Relaxed surfaces of YCu5Si3 (Pnma)

Miller indices refer to the conventional cell with roughly a = 19.2 Å, b = 3.9 Å, c = 6.6 Å. A slab's termination, or an adsorbate's site, needn't be the most stable one. Unless it was free, the lattice is the bulk crystal's, which may come from another functional.

A (302) slab (80 Cu, 48 Si and 16 Y atoms), relaxed in r2SCAN:
144
Lattice="3.9258 0 0 0 43.4275 0 0 0 27.1087" pbc="T T F"
Cu 0.981 38.49 7.629
Cu 2.944 40.15 7.558
Cu 0.981 42.619 7.933
Cu 0.981 1.648 7.981
Si 2.944 0.421 8.21
Y 0.981 31.027 8.4
Y 0.981 20.27 8.542
Cu 0.981 34.078 8.471
Cu 0.981 27.966 8.577
Si 0.981 36.423 8.565
Si 0.981 40.476 8.739
Cu 0.981 23.383 8.836
Si 0.981 3.764 8.909
Cu 0.981 10.184 8.869
Cu 0.981 17.016 8.901
Si 0.981 25.777 8.887
Si 2.944 18.302 9.084
Si 2.944 29.06 9.127
Si 2.944 33.005 9.087
Cu 0.981 12.621 9.201
Cu 2.944 2.546 9.33
Si 0.981 7.921 9.257
Si 2.944 11.35 9.298
Si 2.944 22.237 9.332
Cu 2.944 35.376 9.288
Cu 2.944 41.791 9.425
Cu 2.944 24.651 9.549
Si 0.981 14.866 9.715
Y 2.944 38.312 9.894
Y 2.944 5.79 10.012
Cu 2.944 9.022 10.039
Cu 2.944 16.24 10.373
Cu 2.944 27.002 10.449
Cu 2.944 13.474 10.465
Cu 2.944 30.988 10.537
Y 0.981 0.368 10.747
Cu 2.944 20.148 10.731
Cu 0.981 29.06 10.734
Cu 0.981 18.373 10.845
Cu 0.981 33.251 10.847
Cu 0.981 36.003 11.027
Cu 0.981 22.258 11.069
Cu 0.981 40.403 11.098
Cu 0.981 3.53 11.246
Cu 0.981 24.841 11.194
Cu 0.981 7.869 11.611
Si 2.944 34.592 11.569
Si 2.944 2.293 11.737
Y 0.981 10.939 11.705
Si 2.944 23.526 11.784
Si 2.944 41.765 11.767
Si 0.981 16.336 11.936
Si 0.981 31.095 11.882
Cu 0.981 13.883 11.972
Si 0.981 27.058 11.989
Si 0.981 38.148 12.134
Si 0.981 20.209 12.18
Si 0.981 5.679 12.25
Si 2.944 8.863 12.513
Cu 2.944 32.362 12.592
Cu 2.944 4.407 12.72
Cu 2.944 15.256 12.705
Cu 2.944 39.542 12.731
Cu 2.944 25.759 12.754
Cu 2.944 36.719 12.764
Si 2.944 12.831 12.872
Cu 2.944 21.413 12.892
Cu 2.944 0.316 13.121
Y 2.944 29.066 13.063
Cu 0.981 41.827 13.152
Y 2.944 18.213 13.283
Cu 0.981 2.363 13.516
Cu 2.944 6.757 13.593
Y 0.981 34.334 13.826
Cu 0.981 8.803 13.988
Cu 2.944 10.719 13.957
Y 0.981 23.48 14.046
Cu 0.981 31.134 14.216
Si 0.981 39.715 14.237
Cu 0.981 15.827 14.344
Cu 0.981 4.712 14.389
Cu 0.981 13.004 14.378
Cu 0.981 26.787 14.355
Cu 0.981 37.29 14.404
Cu 0.981 20.185 14.517
Si 0.981 0.256 14.596
Si 2.944 3.44 14.858
Si 2.944 32.338 14.928
Si 2.944 14.399 14.975
Si 2.944 25.489 15.12
Cu 2.944 38.664 15.137
Si 2.944 21.452 15.227
Si 2.944 36.211 15.173
Si 0.981 10.782 15.342
Si 0.981 29.021 15.325
Si 0.981 6.827 15.371
Y 2.944 41.608 15.404
Cu 2.944 1.25 15.498
Si 0.981 17.954 15.539
Cu 2.944 5.589 15.863
Cu 2.944 27.706 15.914
Cu 2.944 12.144 16.011
Cu 2.944 30.289 16.04
Cu 2.944 16.543 16.082
Cu 2.944 19.296 16.262
Cu 2.944 34.173 16.264
Y 2.944 8.751 16.362
Cu 2.944 23.486 16.375
Cu 0.981 32.398 16.378
Cu 0.981 21.559 16.571
Cu 0.981 39.072 16.644
Cu 0.981 25.545 16.66
Cu 0.981 36.307 16.736
Cu 0.981 0.097 17.07
Y 0.981 3.329 17.097
Y 0.981 14.235 17.214
Si 2.944 37.681 17.394
Cu 0.981 27.896 17.559
Cu 0.981 10.756 17.683
Cu 0.981 6.573 17.779
Cu 0.981 17.171 17.821
Si 0.981 30.31 17.776
Si 0.981 41.196 17.81
Si 2.944 1.198 17.852
Cu 2.944 39.926 17.908
Si 0.981 19.541 18.021
Si 0.981 23.486 17.982
Si 0.981 34.245 18.025
Si 2.944 5.355 18.2
Si 2.944 26.77 18.222
Cu 2.944 35.531 18.208
Cu 2.944 42.362 18.239
Cu 2.944 29.163 18.273
Si 2.944 12.07 18.37
Si 2.944 16.124 18.543
Cu 2.944 24.581 18.532
Cu 2.944 18.469 18.637
Y 2.944 32.277 18.566
Y 2.944 21.519 18.709
Si 0.981 8.698 18.899
Cu 2.944 7.471 19.128
Cu 2.944 9.927 19.176
Cu 2.944 14.056 19.48
Cu 0.981 12.397 19.551

A (010) slab (60 Cu, 36 Si and 12 Y atoms), relaxed in r2SCAN:
108
Lattice="6.6334 0 0 0 19.2998 0 0 0 25.1146" pbc="T T F"
Si 6.087 5.122 7.499
Si 3.863 14.772 7.499
Si 1.137 1.433 7.63
Si 3.664 1.841 7.592
Si 2.18 11.083 7.63
Si 6.286 11.491 7.592
Cu 3.962 4.138 7.701
Y 2.418 6.854 7.721
Cu 0.606 9.37 7.684
Cu 5.988 13.788 7.701
Y 0.899 16.504 7.721
Cu 2.71 19.02 7.684
Cu 5.649 0.273 7.839
Cu 1.414 3.792 7.773
Cu 5.785 7.379 7.846
Cu 4.301 9.923 7.839
Cu 1.902 13.442 7.773
Cu 4.165 17.029 7.846
Si 4.32 8.187 9.535
Si 5.63 17.837 9.535
Y 5.856 2.802 9.555
Si 2.615 4.645 9.587
Cu 4.666 5.785 9.595
Si 0.621 7.991 9.616
Cu 2.427 9.604 9.626
Y 4.095 12.452 9.555
Si 0.702 14.295 9.587
Cu 5.284 15.435 9.595
Si 2.696 17.641 9.616
Cu 0.89 19.254 9.626
Cu 4.059 0.368 9.67
Cu 2.377 2.21 9.711
Cu 0.512 5.654 9.664
Cu 5.891 10.018 9.67
Cu 0.94 11.86 9.711
Cu 2.805 15.303 9.664
Cu 1.325 3.907 11.535
Cu 3.829 4.031 11.54
Cu 5.693 7.498 11.5
Cu 1.992 13.557 11.535
Cu 6.121 13.681 11.54
Cu 4.258 17.148 11.5
Cu 5.744 0.066 11.578
Si 1.033 1.512 11.597
Si 3.881 1.704 11.609
Si 5.899 5.08 11.591
Y 2.532 6.877 11.588
Cu 0.773 9.339 11.585
Cu 4.206 9.716 11.578
Si 2.284 11.162 11.597
Si 6.069 11.354 11.609
Si 4.052 14.73 11.591
Y 0.785 16.527 11.588
Cu 2.544 18.989 11.585
Cu 4.09 0.311 13.53
Y 5.849 2.772 13.527
Si 2.582 4.57 13.523
Si 0.565 7.946 13.506
Si 4.35 8.138 13.517
Cu 2.427 9.584 13.537
Cu 5.86 9.961 13.53
Y 4.102 12.422 13.527
Si 0.735 14.219 13.523
Si 2.752 17.595 13.506
Si 5.6 17.788 13.517
Cu 0.889 19.234 13.537
Cu 2.376 2.152 13.615
Cu 0.512 5.619 13.574
Cu 4.641 5.743 13.579
Cu 0.941 11.802 13.615
Cu 2.804 15.269 13.574
Cu 5.309 15.393 13.579
Cu 5.693 7.44 15.404
Cu 0.742 9.282 15.445
Cu 4.257 17.09 15.404
Cu 2.575 18.932 15.445
Cu 5.744 0.046 15.489
Si 3.938 1.659 15.499
Cu 1.349 3.865 15.52
Cu 3.829 3.996 15.451
Si 5.932 5.005 15.527
Cu 4.207 9.695 15.489
Si 6.012 11.309 15.499
Cu 1.968 13.515 15.52
Cu 6.122 13.646 15.451
Si 4.018 14.655 15.527
Si 1.003 1.463 15.58
Y 2.539 6.848 15.559
Si 2.313 11.113 15.58
Y 0.778 16.498 15.559
Cu 2.468 2.271 17.268
Cu 4.731 5.858 17.342
Cu 2.332 9.377 17.276
Cu 0.848 11.921 17.268
Cu 5.219 15.507 17.342
Cu 0.984 19.027 17.276
Cu 3.923 0.28 17.431
Y 5.734 2.796 17.394
Cu 0.645 5.512 17.413
Cu 6.027 9.929 17.431
Y 4.216 12.446 17.394
Cu 2.671 15.162 17.413
Si 0.348 7.809 17.523
Si 4.454 8.216 17.485
Si 2.969 17.459 17.523
Si 5.496 17.866 17.485
Si 2.771 4.528 17.616
Si 0.546 14.178 17.616

A (101) slab (40 Cu, 24 Si and 8 Y atoms), relaxed in r2SCAN:
72
Lattice="3.9258 0 0 0 20.4079 0 0 0 27.9213" pbc="T T F"
Cu 0.981 16.277 7.871
Y 0.981 19.598 7.986
Si 2.944 17.554 8.231
Si 0.981 13.972 8.301
Cu 0.981 2.239 8.751
Cu 2.944 12.787 8.925
Si 2.944 1.019 9.039
Si 0.981 4.591 9.176
Cu 2.944 15.336 9.191
Cu 0.981 6.799 9.303
Cu 2.944 3.374 9.65
Y 0.981 9.888 9.695
Si 2.944 7.792 9.983
Cu 0.981 17.369 9.972
Cu 2.944 19.145 10.121
Cu 0.981 12.726 10.356
Si 0.981 15.157 10.716
Cu 0.981 0.793 10.784
Cu 2.944 5.534 10.989
Si 2.944 11.554 11.035
Cu 0.981 3.328 11.319
Cu 2.944 13.984 11.374
Cu 0.981 7.495 11.629
Si 0.981 19.001 11.561
Si 2.944 1.944 11.685
Cu 2.944 9.293 11.819
Y 2.944 16.845 12.298
Cu 2.944 20.094 12.434
Si 0.981 5.33 12.55
Cu 0.981 11.569 12.561
Cu 2.944 3.935 13.072
Cu 0.981 14.278 13.07
Si 0.981 9.237 13.181
Si 2.944 12.789 13.463
Y 0.981 1.545 13.919
Cu 0.981 18.612 13.882
Y 2.944 7.079 14.002
Cu 2.944 10.421 14.04
Si 0.981 16.243 14.459
Si 2.944 19.796 14.74
Cu 0.981 4.689 14.849
Cu 2.944 14.755 14.851
Si 2.944 3.294 15.371
Cu 2.944 17.464 15.36
Cu 0.981 8.939 15.487
Y 0.981 12.187 15.623
Cu 0.981 19.74 16.102
Si 0.981 6.68 16.237
Cu 2.944 1.129 16.293
Si 2.944 10.032 16.36
Cu 0.981 15.049 16.548
Cu 2.944 5.297 16.602
Cu 0.981 3.09 16.932
Si 0.981 17.479 16.886
Cu 2.944 7.832 17.138
Si 2.944 13.875 17.205
Cu 2.944 16.307 17.565
Cu 0.981 9.887 17.801
Si 0.981 0.833 17.938
Cu 2.944 11.664 17.949
Y 2.944 19.145 18.226
Cu 0.981 5.25 18.271
Cu 2.944 1.826 18.618
Si 2.944 4.033 18.745
Cu 0.981 13.696 18.73
Si 0.981 7.605 18.882
Cu 0.981 16.245 18.996
Cu 2.944 6.385 19.171
Si 2.944 15.06 19.62
Si 0.981 11.478 19.69
Y 2.944 9.435 19.935
Cu 2.944 12.755 20.05

A (101) slab (60 Cu, 36 Si and 12 Y atoms), relaxed in r2SCAN:
108
Lattice="3.9258 0 0 0 20.4079 0 0 0 34.1946" pbc="T T F"
Cu 0.981 16.288 7.906
Y 0.981 19.588 8.02
Si 0.981 13.982 8.282
Si 2.944 17.558 8.274
Cu 0.981 2.233 8.845
Cu 2.944 12.805 8.901
Si 2.944 1.004 9.091
Cu 2.944 15.342 9.231
Cu 0.981 6.811 9.251
Si 0.981 4.585 9.361
Y 0.981 9.957 9.603
Cu 2.944 3.342 9.773
Si 2.944 7.876 9.843
Cu 0.981 17.357 10.014
Cu 2.944 19.144 10.184
Cu 0.981 12.762 10.351
Si 0.981 15.151 10.731
Cu 0.981 0.683 10.798
Cu 2.944 5.627 10.825
Si 2.944 11.578 10.995
Cu 0.981 3.159 11.398
Cu 2.944 13.978 11.404
Cu 0.981 7.553 11.535
Si 0.981 18.938 11.642
Si 2.944 1.797 11.734
Cu 2.944 9.333 11.73
Si 0.981 5.332 12.319
Y 2.944 16.809 12.342
Cu 0.981 11.58 12.528
Cu 2.944 19.984 12.555
Cu 2.944 3.919 12.941
Si 0.981 9.268 13.092
Cu 0.981 14.236 13.074
Si 2.944 12.72 13.472
Y 2.944 7.097 13.811
Y 0.981 1.416 13.985
Cu 0.981 18.561 13.964
Cu 2.944 10.348 14.051
Si 0.981 16.201 14.463
Cu 0.981 4.616 14.616
Cu 2.944 14.693 14.807
Si 2.944 19.692 14.866
Si 2.944 3.229 15.255
Cu 0.981 8.945 15.397
Cu 2.944 17.34 15.49
Y 0.981 12.102 15.664
Si 0.981 6.687 15.963
Cu 2.944 5.346 16.231
Cu 0.981 19.595 16.23
Cu 2.944 1.1 16.393
Si 2.944 9.884 16.38
Cu 0.981 15.016 16.482
Cu 0.981 3.146 16.852
Si 2.944 13.806 17.13
Si 0.981 17.383 17.065
Cu 2.944 7.634 17.342
Cu 2.944 16.172 17.713
Si 0.981 0.897 17.815
Cu 0.981 9.681 17.802
Cu 0.981 5.435 17.963
Cu 2.944 11.594 17.964
Si 2.944 4.094 18.232
Y 2.944 19.086 18.531
Cu 0.981 13.849 18.705
Cu 2.944 1.836 18.797
Si 0.981 7.552 18.94
Si 0.981 11.497 19.329
Cu 0.981 16.495 19.387
Cu 2.944 6.165 19.579
Si 2.944 14.987 19.732
Cu 0.981 0.433 20.144
Y 2.944 9.365 20.209
Cu 2.944 12.627 20.231
Y 0.981 3.684 20.384
Si 0.981 18.469 20.723
Si 2.944 1.513 21.102
Cu 2.944 16.953 21.12
Cu 0.981 6.862 21.254
Cu 0.981 11.204 21.64
Cu 2.944 19.609 21.666
Si 2.944 5.448 21.875
Y 0.981 14.38 21.853
Cu 0.981 1.448 22.465
Si 0.981 8.984 22.46
Si 2.944 12.251 22.552
Cu 2.944 3.228 22.659
Cu 2.944 7.622 22.797
Cu 0.981 17.211 22.791
Si 0.981 19.611 23.2
Cu 0.981 5.153 23.37
Cu 2.944 10.097 23.396
Si 2.944 16.038 23.463
Cu 2.944 18.426 23.844
Cu 0.981 12.044 24.01
Cu 2.944 13.832 24.181
Si 0.981 2.905 24.352
Cu 0.981 7.439 24.422
Y 2.944 0.823 24.592
Si 2.944 6.196 24.834
Cu 2.944 3.969 24.944
Cu 0.981 15.846 24.963
Si 0.981 9.776 25.103
Cu 2.944 8.548 25.349
Cu 0.981 18.384 25.293
Si 0.981 13.63 25.921
Si 2.944 17.207 25.912
Y 2.944 11.601 26.175
Cu 2.944 14.9 26.289

A (012) slab (100 Cu, 60 Si and 20 Y atoms), relaxed in r2SCAN:
180
Lattice="10.2787 0 0 0 19.2998 0 0 0 29.7612" pbc="T T F"
Si 0.258 1.524 7.73
Cu 10.219 3.787 7.835
Si 8.077 4.677 7.917
Cu 8.195 2.319 8.104
Y 2.962 2.654 8.075
Si 5.727 1.625 8.221
Cu 5.884 3.919 8.261
Cu 3.713 5.736 8.876
Si 1.526 4.962 9.041
Si 3.939 8.042 8.968
Cu 9.121 0.229 9.107
Cu 6.666 18.98 9.06
Y 6.674 6.921 9.217
Cu 1.374 0.205 9.312
Cu 4.204 0.18 9.338
Cu 1.651 7.296 9.331
Cu 9.554 5.77 9.38
Si 9.479 8.113 9.455
Si 7.484 1.596 10.238
Cu 7.468 3.96 10.21
Si 5.264 17.51 10.214
Cu 2.528 9.4 10.313
Si 10.202 17.87 10.289
Si 5.12 4.685 10.36
Cu 0.088 10.052 10.353
Si 7.573 14.885 10.382
Cu 9.766 15.6 10.377
Cu 5.015 9.438 10.53
Cu 5.152 2.306 10.552
Y 0.022 2.741 10.59
Cu 7.909 9.487 10.6
Y 2.533 16.48 10.572
Cu 7.798 17.301 10.572
Si 2.732 1.485 10.701
Cu 2.817 3.907 10.784
Cu 5.324 15.298 10.755
Cu 0.871 5.665 11.339
Si 0.882 8.052 11.447
Si 3.55 11.121 11.476
Cu 3.209 13.462 11.464
Si 0.984 14.165 11.504
Cu 6.127 0.141 11.572
Si 8.95 11.442 11.584
Cu 8.78 0.096 11.723
Si 8.855 4.987 11.736
Cu 8.808 7.334 11.727
Y 6.192 12.497 11.692
Cu 3.697 18.851 11.691
Y 3.674 6.888 11.819
Cu 1.192 11.764 11.813
Si 6.395 8.147 11.875
Cu 8.943 13.733 11.928
Cu 1.159 19.223 11.903
Cu 6.51 5.729 12.009
Cu 4.497 3.949 12.607
Cu 6.981 15.455 12.711
Si 4.545 1.602 12.753
Cu 9.768 9.436 12.798
Cu 2.133 9.577 12.906
Cu 7.335 10.081 12.93
Si 4.597 14.729 12.863
Si 7.21 17.841 12.902
Cu 2.068 2.265 12.957
Y 7.324 2.706 13.028
Si 2.178 4.638 13.013
Cu 4.869 17.123 13.038
Cu 4.779 9.728 13.094
Y 9.853 16.551 13.068
Si 2.377 17.549 13.246
Si 10.018 1.454 13.255
Cu 2.261 15.189 13.271
Cu 10.157 3.856 13.38
Cu 0.354 13.51 13.845
Cu 8.127 5.663 13.915
Si 8.171 8.012 13.959
Cu 3.128 0.341 14.135
Cu 5.716 7.363 14.127
Si 0.552 11.097 14.083
Cu 5.736 0.052 14.175
Si 5.819 4.985 14.236
Y 0.663 6.913 14.216
Cu 8.507 11.861 14.226
Si 8.324 14.255 14.214
Y 3.221 12.384 14.291
Si 3.375 8.183 14.444
Si 6.008 11.379 14.424
Cu 0.744 18.937 14.422
Cu 8.422 19.249 14.391
Cu 5.966 13.722 14.495
Cu 3.524 5.764 14.637
Cu 3.962 15.414 15.124
Si 1.478 1.729 15.337
Cu 1.52 4.072 15.266
Cu 6.742 9.287 15.34
Si 4.112 17.833 15.317
Cu 9.343 9.599 15.37
Cu 9.258 2.211 15.536
Y 4.265 2.734 15.47
Si 9.441 4.605 15.547
Si 1.667 14.635 15.526
Y 6.823 16.563 15.545
Cu 1.75 9.702 15.586
Cu 4.359 9.991 15.626
Cu 1.77 17.013 15.634
Si 6.934 1.447 15.678
Cu 9.638 15.313 15.846
Si 9.594 17.662 15.802
Cu 7.132 3.861 15.916
Cu 7.608 13.506 16.381
Cu 5.225 5.54 16.49
Si 5.109 7.9 16.516
Si 7.747 11.104 16.506
Cu 2.707 0.078 16.667
Y 7.911 6.901 16.693
Cu 2.617 7.473 16.723
Y 0.162 12.356 16.733
Si 5.308 14.288 16.748
Cu 0.152 0.431 16.831
Cu 5.418 11.915 16.805
Si 2.889 5.079 16.898
Si 0.276 8.191 16.859
Cu 5.353 19.227 16.855
Cu 0.505 5.805 17.05
Si 2.941 11.252 17.009
Cu 7.997 19.086 16.963
Cu 2.989 13.599 17.155
Cu 8.822 4.084 17.833
Cu 0.976 15.379 17.752
Cu 6.294 2.114 17.948
Cu 6.327 9.573 17.859
Y 3.812 16.538 17.942
Si 1.091 17.797 17.886
Cu 8.985 9.745 18.038
Si 8.91 14.637 18.025
Cu 8.957 16.983 18.035
Y 1.294 2.847 18.069
Cu 3.789 9.202 18.07
Si 8.815 1.793 18.177
Cu 1.359 9.791 18.189
Si 3.936 1.471 18.285
Cu 4.277 3.812 18.297
Si 6.502 4.515 18.258
Si 6.604 17.702 18.314
Cu 6.615 15.315 18.422
Cu 2.162 5.648 19.006
Cu 4.669 13.557 18.977
Si 4.754 11.135 19.06
Y 4.953 6.83 19.189
Cu 9.967 7.651 19.19
Cu 2.334 11.956 19.209
Y 7.464 12.391 19.172
Cu 2.472 19.088 19.232
Cu 9.856 19.137 19.161
Cu 7.398 0.402 19.408
Si 10.191 5.235 19.38
Cu 7.999 5.95 19.385
Si 2.366 14.335 19.401
Cu 4.958 19.05 19.448
Si 2.222 7.861 19.548
Si 7.563 8.22 19.472
Si 0.002 11.246 19.523
Cu 0.019 13.61 19.551
Si 8.286 17.763 20.306
Cu 3.282 9.83 20.423
Cu 6.112 9.855 20.449
Cu 8.211 15.42 20.381
Cu 5.835 16.946 20.431
Y 0.813 16.57 20.544
Cu 0.82 9.33 20.701
Cu 8.644 9.879 20.654
Si 5.96 14.612 20.72
Si 3.547 17.692 20.794
Cu 3.774 15.386 20.886
Si 1.759 11.275 21.54
Cu 1.602 13.569 21.5
Cu 9.57 11.969 21.657
Y 4.524 12.304 21.686
Si 9.688 14.327 21.844
Cu 7.546 13.437 21.926
Si 7.228 11.174 22.031

A (302) slab (80 Cu, 48 Si and 16 Y atoms), relaxed in r2SCAN with the first 55 atoms held:
144
Lattice="3.9258 0 0 0 43.4275 0 0 0 26.9751" pbc="T T F"
Cu 0.981 18.868 11.341
Cu 0.981 34.171 11.349
Cu 0.981 29.762 11.415
Cu 0.981 7.67 11.505
Cu 0.981 23.273 11.511
Cu 0.981 40.288 11.598
Si 2.944 6.375 11.938
Si 2.944 17.405 11.899
Si 0.981 42.675 11.881
Si 0.981 9.972 11.999
Si 0.981 13.963 11.968
Si 0.981 3.174 12.098
Si 2.944 35.259 12.184
Si 2.944 24.469 12.314
Si 2.944 28.46 12.283
Si 0.981 32.057 12.344
Si 0.981 21.028 12.383
Si 2.944 39.184 12.401
Cu 2.944 41.571 12.684
Cu 2.944 15.159 12.771
Cu 2.944 30.762 12.777
Cu 2.944 4.261 12.933
Cu 2.944 8.67 12.867
Cu 2.944 19.565 12.941
Y 2.944 1.123 13.104
Y 2.944 11.954 13.055
Cu 2.944 22.261 13.268
Cu 2.944 33.201 13.429
Cu 2.944 37.147 13.546
Cu 2.944 26.446 13.607
Cu 0.981 35.219 13.623
Cu 0.981 24.519 13.684
Cu 0.981 28.465 13.801
Cu 0.981 39.405 13.962
Y 0.981 17.116 14.126
Y 0.981 6.284 14.175
Cu 0.981 13.978 14.297
Cu 0.981 42.101 14.289
Cu 0.981 9.569 14.363
Cu 0.981 3.08 14.459
Cu 0.981 20.094 14.546
Cu 0.981 30.903 14.453
Si 0.981 22.481 14.829
Si 2.944 40.638 14.847
Si 2.944 29.609 14.886
Si 0.981 33.206 14.947
Si 0.981 37.197 14.916
Si 0.981 26.407 15.046
Si 2.944 15.065 15.132
Si 2.944 8.266 15.231
Si 0.981 0.834 15.331
Si 2.944 4.275 15.262
Si 0.981 11.863 15.292
Si 2.944 18.991 15.349
Cu 2.944 21.378 15.632
Cu 2.944 33.77 7.83
Cu 2.944 23.131 7.942
Cu 0.981 21.415 7.956
Cu 0.981 32.123 7.987
Cu 0.981 25.465 8.386
Cu 0.981 36.473 8.432
Y 0.981 3.217 8.504
Y 0.981 13.978 8.472
Cu 0.981 27.886 8.467
Cu 0.981 10.879 8.643
Cu 0.981 17.023 8.663
Cu 0.981 38.931 8.737
Cu 0.981 6.37 8.846
Si 2.944 26.672 8.78
Cu 0.981 43.38 8.848
Si 0.981 19.341 8.888
Si 2.944 37.656 8.86
Si 0.981 30.07 9.044
Si 0.981 34.226 8.954
Si 2.944 1.23 9.105
Si 2.944 12.007 9.146
Si 0.981 23.338 9.147
Si 2.944 5.185 9.234
Si 0.981 8.725 9.192
Si 2.944 15.931 9.194
Si 0.981 41.167 9.365
Cu 2.944 18.258 9.625
Cu 2.944 7.524 9.785
Cu 2.944 35.425 9.8
Cu 2.944 28.842 9.869
Cu 2.944 24.574 9.966
Cu 2.944 39.776 10.036
Y 2.944 21.21 10.229
Y 2.944 32.075 10.18
Cu 2.944 42.482 10.298
Cu 2.944 9.94 10.476
Cu 2.944 13.914 10.618
Cu 2.944 3.134 10.682
Cu 0.981 1.302 10.786
Cu 0.981 11.983 10.77
Cu 0.981 5.203 11.017
Cu 0.981 16.166 11.025
Y 0.981 26.531 11.242
Y 0.981 37.313 11.291
Cu 2.944 38.402 15.643
Cu 2.944 31.931 15.698
Cu 2.944 10.531 15.843
Cu 2.944 42.835 15.819
Y 2.944 24.379 15.909
Cu 2.944 27.501 15.854
Y 2.944 35.141 15.96
Cu 2.944 2.081 16.182
Cu 2.944 13.023 16.197
Cu 2.944 16.937 16.44
Cu 2.944 6.256 16.464
Cu 0.981 15.097 16.546
Cu 0.981 4.29 16.611
Cu 0.981 8.263 16.765
Cu 0.981 19.155 16.93
Y 0.981 40.322 17.031
Cu 0.981 21.869 17.182
Y 0.981 29.497 17.155
Cu 0.981 32.803 17.331
Cu 0.981 37.175 17.393
Cu 0.981 10.67 17.484
Cu 0.981 26.308 17.508
Cu 0.981 43.277 17.616
Si 2.944 20.47 17.858
Si 0.981 2.214 17.997
Si 0.981 13.03 17.965
Si 2.944 31.563 18.034
Si 2.944 38.326 17.995
Si 0.981 6.181 18.093
Si 2.944 9.471 18.097
Si 0.981 16.993 18.127
Si 2.944 27.436 18.205
Si 2.944 42.175 18.193
Si 0.981 24.003 18.325
Cu 2.944 11.848 18.37
Cu 2.944 18.265 18.396
Cu 2.944 22.72 18.444
Si 0.981 34.976 18.401
Cu 2.944 1.089 18.479
Cu 2.944 7.306 18.616
Y 2.944 4.184 18.731
Y 2.944 15.003 18.714
Cu 2.944 25.187 18.723
Cu 2.944 33.737 18.687
Cu 2.944 36.18 18.742

A (401) slab (60 Cu, 36 Si and 12 Y atoms), relaxed in r2SCAN with the first 45 atoms held:
108
Lattice="3.9258 0 0 0 32.8104 0 0 0 28.4567" pbc="T T F"
Cu 2.944 9.488 11.999
Cu 0.981 22.698 11.974
Cu 2.944 0.506 12.184
Si 0.981 25.046 12.241
Si 0.981 19.298 12.252
Cu 2.944 26.475 12.421
Cu 0.981 16.831 12.453
Cu 2.944 20.808 12.708
Y 0.981 28.831 12.752
Cu 0.981 7.801 12.934
Si 2.944 31.056 13.003
Cu 2.944 18.336 13.221
Si 0.981 4.098 13.34
Si 0.981 10.1 13.302
Cu 0.981 1.7 13.38
Cu 2.944 5.597 13.577
Cu 2.944 11.447 13.56
Y 0.981 13.812 13.76
Si 2.944 16.057 13.814
Si 0.981 21.494 14.061
Y 2.944 23.739 14.115
Cu 0.981 26.105 14.315
Cu 0.981 31.954 14.299
Si 2.944 0.643 14.535
Cu 2.944 3.041 14.496
Si 2.944 27.451 14.573
Cu 0.981 19.215 14.654
Si 0.981 6.495 14.872
Cu 2.944 29.75 14.941
Y 2.944 8.72 15.123
Cu 0.981 16.744 15.167
Cu 2.944 20.72 15.422
Cu 0.981 11.077 15.454
Si 2.944 12.505 15.634
Si 2.944 18.253 15.623
Cu 0.981 4.235 15.691
Cu 2.944 14.853 15.901
Cu 0.981 28.063 15.876
Cu 2.944 5.87 16.086
Si 0.981 30.41 16.143
Si 0.981 24.662 16.154
Cu 2.944 31.839 16.323
Cu 0.981 22.195 16.355
Cu 2.944 26.172 16.61
Y 0.981 1.386 16.654
Cu 0.981 0.391 8.338
Si 2.944 1.684 8.257
Si 0.981 14.33 8.292
Cu 2.944 4.079 8.44
Cu 0.981 2.736 8.949
Cu 0.981 11.761 9.003
Cu 2.944 15.546 9.012
Cu 2.944 13.156 9.11
Si 0.981 5.097 9.244
Si 0.981 31.157 9.362
Cu 2.944 6.198 9.658
Cu 0.981 28.921 9.744
Si 2.944 10.806 9.843
Cu 2.944 32.637 9.829
Y 0.981 8.54 9.971
Si 0.981 16.28 10.01
Y 2.944 18.442 10.305
Cu 0.981 20.753 10.513
Si 2.944 22.004 10.546
Si 2.944 27.898 10.481
Cu 0.981 26.63 10.606
Cu 0.981 13.893 10.702
Cu 2.944 30.265 10.671
Si 0.981 1.142 10.809
Cu 2.944 24.266 11.154
Y 2.944 3.373 11.257
Cu 0.981 11.452 11.453
Cu 0.981 5.718 11.581
Si 2.944 12.882 11.64
Cu 2.944 15.333 11.559
Si 2.944 7.176 11.696
Cu 0.981 31.675 11.718
Cu 0.981 13.142 16.862
Si 2.944 3.604 17.056
Cu 2.944 23.671 17.13
Cu 0.981 7.237 17.208
Si 0.981 9.614 17.351
Cu 2.944 11.049 17.445
Si 0.981 15.549 17.401
Cu 2.944 16.789 17.374
Y 0.981 19.138 17.561
Si 2.944 21.292 17.899
Y 2.944 29.086 17.931
Cu 0.981 4.816 18.021
Si 0.981 26.843 18.129
Cu 0.981 31.455 18.185
Si 2.944 6.317 18.385
Cu 2.944 8.643 18.402
Si 2.944 32.552 18.639
Cu 0.981 24.45 18.651
Y 2.944 13.933 18.795
Cu 2.944 2.11 18.945
Cu 0.981 22.056 18.883
Si 0.981 11.788 19.024
Cu 2.944 25.815 18.986
Cu 0.981 0.771 19.486
Si 2.944 23.281 19.558
Cu 2.944 4.42 19.707
Si 0.981 3.179 19.899
Cu 0.981 9.5 19.938
Cu 2.944 10.937 19.944
Y 0.981 6.569 20.492
Si 2.944 8.665 20.865
